Relaxed surfaces of HgSe (F-43m)

Miller indices refer to the conventional cell with roughly a = 6.1 Å. A slab's termination, or an adsorbate's site, needn't be the most stable one. Unless it was free, the lattice is the bulk crystal's, which may come from another functional.

A (100) slab (10 Hg and 10 Se atoms), relaxed in r2SCAN+rVV10:
20
Lattice="6.1446 0 0 0 6.1446 0 0 0 29.5014" pbc="T T F"
Hg 0 0 8.381
Se 1.739 1.726 8.524
Se 4.405 4.419 8.524
Hg 3.072 0 10.145
Hg 0 3.072 10.104
Se 4.671 1.491 11.688
Se 1.473 4.653 11.688
Hg 3.072 3.072 13.052
Hg 0 0 13.384
Se 1.637 1.536 14.751
Se 4.507 4.608 14.751
Hg 0 3.072 16.117
Hg 3.072 0 16.449
Se 4.671 1.581 17.813
Se 1.473 4.564 17.813
Hg 0 0 19.397
Hg 3.072 3.072 19.356
Se 1.739 1.347 20.977
Se 4.405 4.798 20.977
Hg 0 3.072 21.121

A (211) slab (12 Hg and 12 Se atoms), relaxed in r2SCAN+rVV10 with the first 8 atoms held:
24
Lattice="4.3449 0 0 0 10.6427 0 0 0 27.9368" pbc="T T F"
Se 0 4.434 12.087
Hg 0 7.095 12.087
Se 2.172 0.887 13.341
Hg 2.172 3.548 13.341
Hg 0 0 14.596
Se 0 7.982 14.596
Se 2.172 4.434 15.85
Hg 2.172 7.095 15.85
Se 4.341 7.842 6.769
Hg 2.167 6.806 8.008
Se 2.178 4.207 8.075
Hg 4.337 9.831 8.176
Hg 0.006 4.032 9.482
Se 4.333 1.019 9.808
Se 2.169 7.835 10.68
Hg 2.157 10.453 10.925
Se 4.324 0.785 17.137
Hg 4.335 3.421 17.064
Se 1.712 8.006 18.345
Hg 2.224 0.048 18.598
Hg 3.479 6.41 19.054
Se 0.643 4.483 19.559
Hg 3.68 2.516 20.483
Se 1.794 0.975 20.991

A (110) slab (7 Hg and 7 Se atoms), relaxed in r2SCAN+rVV10:
14
Lattice="4.3449 0 0 0 6.1446 0 0 0 27.1746" pbc="T T F"
Se 2.172 1.487 6.849
Hg 0 0.305 7.687
Hg 2.172 3.012 8.962
Se 0 4.495 9.384
Se 2.172 1.533 11.332
Hg 0 0.033 11.555
Hg 2.172 2.941 13.587
Se 0 4.51 13.587
Hg 0 0.033 15.619
Se 2.172 1.533 15.843
Se 0 4.495 17.791
Hg 2.172 3.012 18.213
Hg 0 0.305 19.488
Se 2.172 1.487 20.325
